Relaxed surfaces of NbCrSi (P-62m)

Miller indices refer to the conventional cell with roughly a = 6.6 Å, c = 3.3 Å. A slab's termination, or an adsorbate's site, needn't be the most stable one. Unless it was free, the lattice is the bulk crystal's, which may come from another functional.

A (11-21) slab (15 Cr, 15 Nb and 15 Si atoms), relaxed in PBEsol with the first 15 atoms held:
45
Lattice="7.3556 0 0 -1.4844 7.2043 0 0 0 25.2353" pbc="T T F"
Si 4.387 5.383 10.875
Cr 5.866 7.198 10.857
Si 3.656 1.477 12.037
Si 0.709 3.879 12.037
Nb 6.141 2.161 12.259
Nb 0.878 6.451 12.259
Cr 5.866 4.906 12.627
Cr 3.621 6.736 12.627
Nb 3.195 3.92 12.755
Cr 1.457 1.788 13.18
Si 5.849 7.177 13.199
Si 5.118 3.271 14.36
Si 2.171 5.673 14.36
Nb 3.824 1.041 14.582
Nb 0.248 3.956 14.582
Si 5.067 0.215 7.315
Si -0.812 5.007 7.315
Nb 5.358 2.737 7.779
Nb 1.599 5.8 7.779
Cr 2.937 1.318 8.107
Cr 0.698 3.143 8.107
Nb 0.219 0.269 8.182
Si 2.984 3.662 8.256
Cr 4.461 5.474 8.508
Si 6.634 2.046 9.78
Si 0.665 6.911 9.78
Nb 4.649 0.354 9.946
Nb -0.591 4.624 9.946
Cr 4.39 3.11 10.219
Cr 2.16 4.927 10.219
Nb 1.794 2.202 10.362
Cr 6.562 1.315 15.019
Cr -0.036 6.692 15.019
Nb 4.657 5.715 15.137
Si 1.469 1.803 15.424
Cr 2.944 3.612 15.526
Nb 5.206 2.92 16.827
Nb 1.81 5.688 16.827
Si 5.124 0.305 16.963
Si -0.735 5.08 16.963
Cr 2.884 1.206 17.129
Cr 0.6 3.068 17.129
Nb 0.333 0.408 17.194
Cr 4.284 5.256 17.586
Si 2.794 3.429 17.972

A (20-21) slab (30 Cr, 30 Nb and 30 Si atoms), relaxed in PBEsol:
90
Lattice="6.584 0 0 0 17.3822 0 0 0 25.5382" pbc="T T F"
Cr 5.393 0.828 7.579
Si 3.348 4.865 8.026
Si 6.577 13.515 8.053
Si 0.046 2.697 8.264
Nb 2.002 7.041 8.254
Si 3.169 11.159 8.297
Nb 5.239 15.715 8.263
Cr 0.583 0.346 8.471
Nb 2.612 2.46 8.616
Cr 0.979 4.841 8.586
Si 6.496 8.595 8.62
Nb 5.777 11.128 8.631
Cr 4.186 13.316 8.559
Si 3.188 17.293 8.571
Cr 4.082 9.004 8.69
Nb 5.23 6.36 8.995
Nb 1.901 15.039 8.967
Cr 4.905 3.719 9.522
Cr 1.634 12.463 9.551
Nb 1.924 9.666 10.109
Nb 5.189 0.958 10.16
Si 3.314 7.424 10.32
Si 0.016 16.13 10.3
Cr 0.86 7.114 10.542
Cr 0.862 2.737 10.559
Nb 2.653 4.941 10.645
Cr 4.147 11.416 10.571
Cr 4.111 15.835 10.577
Si 6.58 4.917 10.679
Si 3.307 13.631 10.676
Nb 5.945 13.625 10.654
Nb 2.012 0.249 10.995
Si 3.311 2.473 11.009
Nb 5.275 8.933 10.993
Si 0.033 11.159 10.995
Cr 4.918 6.181 11.707
Cr 1.619 14.885 11.673
Si 0.008 1.213 12.354
Nb 5.241 3.428 12.379
Si 3.291 9.901 12.36
Nb 1.956 12.128 12.379
Cr 4.127 0.909 12.723
Cr 0.844 9.602 12.721
Cr 0.835 5.25 12.815
Si 0.009 7.428 12.757
Nb 2.654 7.421 12.778
Cr 4.136 13.94 12.817
Si 3.301 16.114 12.781
Nb 5.946 16.121 12.76
Nb 1.949 2.732 13.159
Si 3.3 4.947 13.184
Nb 5.248 11.414 13.159
Si 6.583 13.641 13.178
Cr 1.626 17.361 13.831
Cr 4.911 8.657 13.865
Si 0.019 3.687 14.53
Nb 5.304 5.91 14.543
Si 3.325 12.384 14.543
Nb 1.983 14.61 14.545
Si 3.288 1.243 14.859
Nb 5.945 1.219 14.893
Si 0.015 9.912 14.862
Nb 2.653 9.917 14.884
Cr 4.154 3.423 14.979
Cr 0.819 7.707 14.961
Cr 0.855 12.126 14.967
Cr 4.152 16.428 14.997
Si 3.308 7.412 15.238
Si 0.022 16.118 15.218
Nb 1.897 5.202 15.379
Nb 5.216 13.876 15.429
Cr 1.613 2.441 16.016
Cr 4.926 11.079 15.987
Nb 1.938 17.182 16.543
Nb 5.193 8.503 16.572
Cr 0.79 14.538 16.849
Nb 5.904 3.7 16.923
Nb 2.485 12.414 16.907
Si 3.204 14.947 16.918
Cr 4.271 1.319 16.952
Si 6.48 6.249 16.967
Cr 0.894 10.226 16.979
Cr 3.875 5.814 17.067
Si 6.461 12.383 17.241
Si 3.338 3.463 17.274
Nb 1.947 7.827 17.275
Nb 5.294 16.501 17.284
Si 0.056 1.295 17.513
Si 3.285 10.027 17.485
Cr 2.101 5.332 17.959

A (10-11) slab (12 Cr, 12 Nb and 12 Si atoms), relaxed in PBEsol with the first 14 atoms held:
36
Lattice="6.584 0 0 3.292 6.5778 0 0 0 25.8802" pbc="T T F"
Cr 0.836 1.198 10.955
Si 3.292 0.805 11.181
Nb 2.663 3.27 11.654
Si 6.584 3.27 11.654
Si 3.292 5.735 12.128
Cr 7.42 5.343 12.354
Nb 5.252 1.271 12.804
Cr 4.912 4.088 13.076
Nb 1.96 0.327 13.347
Cr 7.42 2.833 13.798
Si 3.292 2.44 14.023
Nb 2.663 4.906 14.497
Si 6.584 4.906 14.497
Si 6.584 0.793 14.971
Cr 4.976 0.76 7.696
Nb 5.222 3.429 7.912
Si 6.583 5.625 8.122
Cr 4.195 6.093 8.29
Si 6.838 1.678 8.707
Nb 2.842 1.504 8.844
Si 3.118 4.086 9.086
Cr 7.388 3.765 9.543
Nb 8.527 6.241 9.936
Cr 4.932 2.453 10.151
Nb 5.21 5.28 10.449
Cr 4.141 0.405 15.256
Nb 5.197 2.939 15.667
Cr 4.914 5.695 15.953
Nb 1.92 1.993 16.196
Cr 7.34 4.528 16.685
Si 3.102 4.144 17.048
Nb 5.878 0.118 17.242
Si 3.264 0.105 17.471
Cr 4.272 2.15 17.78
Si 6.657 2.507 17.947
Nb 5.297 4.64 18.189

A (11-20) slab (12 Cr, 12 Nb and 12 Si atoms), relaxed in PBEsol with the first 13 atoms held:
36
Lattice="3.2796 0 0 0 11.4038 0 0 0 27.1641" pbc="T T F"
Nb 0 0 11.725
Si 1.64 1.901 12.354
Si 0 5.702 12.354
Si 1.64 9.503 12.354
Cr 1.64 4.254 13.19
Cr 1.64 7.15 13.19
Cr 1.64 0 13.974
Nb 0 2.307 14.314
Nb 0 9.097 14.314
Nb 0 5.702 15.017
Si 0 0 15.646
Si 1.64 3.801 15.646
Si 1.64 7.603 15.646
Cr 1.64 0 7.525
Nb 0 2.065 7.758
Nb 0 9.339 7.758
Nb 0 5.702 8.713
Si 1.64 3.722 8.934
Si 1.64 7.682 8.934
Si 0 0 9.179
Cr 1.64 1.472 9.881
Cr 1.64 9.932 9.881
Cr 1.64 5.702 10.595
Nb 0 3.382 11.007
Nb 0 8.022 11.007
Cr 1.64 1.415 16.495
Cr 1.64 9.989 16.495
Cr 1.64 5.702 17.335
Nb 0 3.424 17.628
Nb 0 7.98 17.628
Nb 0 0 18.202
Si 1.64 1.856 19.017
Si 1.64 9.548 19.017
Si 0 5.702 19.185
Cr 1.64 4.125 19.492
Cr 1.64 7.279 19.492

A (21-31) slab (18 Cr, 18 Nb and 18 Si atoms), relaxed in PBEsol with the first 20 atoms held:
54
Lattice="7.3556 0 0 -0.0221 9.2937 0 0 0 24.8986" pbc="T T F"
Nb 6.141 8.347 10.304
Nb 5.309 3.699 10.992
Cr 4.404 6.389 11.249
Cr 0.697 4.066 11.278
Si 5.14 1.152 11.421
Cr 2.942 2.294 11.735
Si 2.925 4.636 11.721
Si 0.709 8.121 12.021
Nb 0.27 1.372 12.105
Nb 3.195 8.839 12.065
Nb 6.771 6.017 12.793
Cr 2.159 6.384 13.079
Cr 5.866 8.708 13.05
Si 6.602 3.47 13.222
Cr 4.404 4.613 13.536
Si 4.387 6.954 13.522
Si 2.193 1.145 13.822
Nb 4.679 1.863 13.866
Nb 1.733 3.69 13.906
Nb 0.878 8.335 14.594
Nb 2.374 8.34 7.605
Si 0.071 0.158 7.801
Cr 1.886 1.612 7.762
Si 2.041 5.751 7.78
Cr 5.28 8.435 7.924
Cr 7.306 7.085 8.227
Si 5.026 3.377 8.324
Nb 0.131 4.177 8.608
Nb 4.585 5.982 8.605
Nb 3.826 1.298 9.287
Cr 6.578 1.73 9.394
Cr 2.943 4.089 9.399
Si 3.658 8.071 9.704
Si 1.464 2.322 9.902
Cr 1.431 9.226 9.883
Si 6.569 5.811 10.238
Nb 1.685 6.508 10.292
Cr 0.016 1.738 14.834
Cr 3.617 8.695 14.939
Si 0.714 5.78 14.973
Si 5.863 9.286 15.217
Cr 5.92 6.962 15.351
Nb 6.165 4.147 15.664
Nb 3.158 6.073 15.691
Si 3.641 3.543 15.918
Nb 2.274 1.413 16.316
Cr 4.99 1.61 16.535
Cr 1.275 3.963 16.461
Si 2.18 8.189 16.971
Cr 7.259 9.056 17.016
Si 7.215 2.177 17.222
Nb 0.178 6.565 17.269
Nb 4.766 8.398 17.343
Si 5.082 5.839 17.426
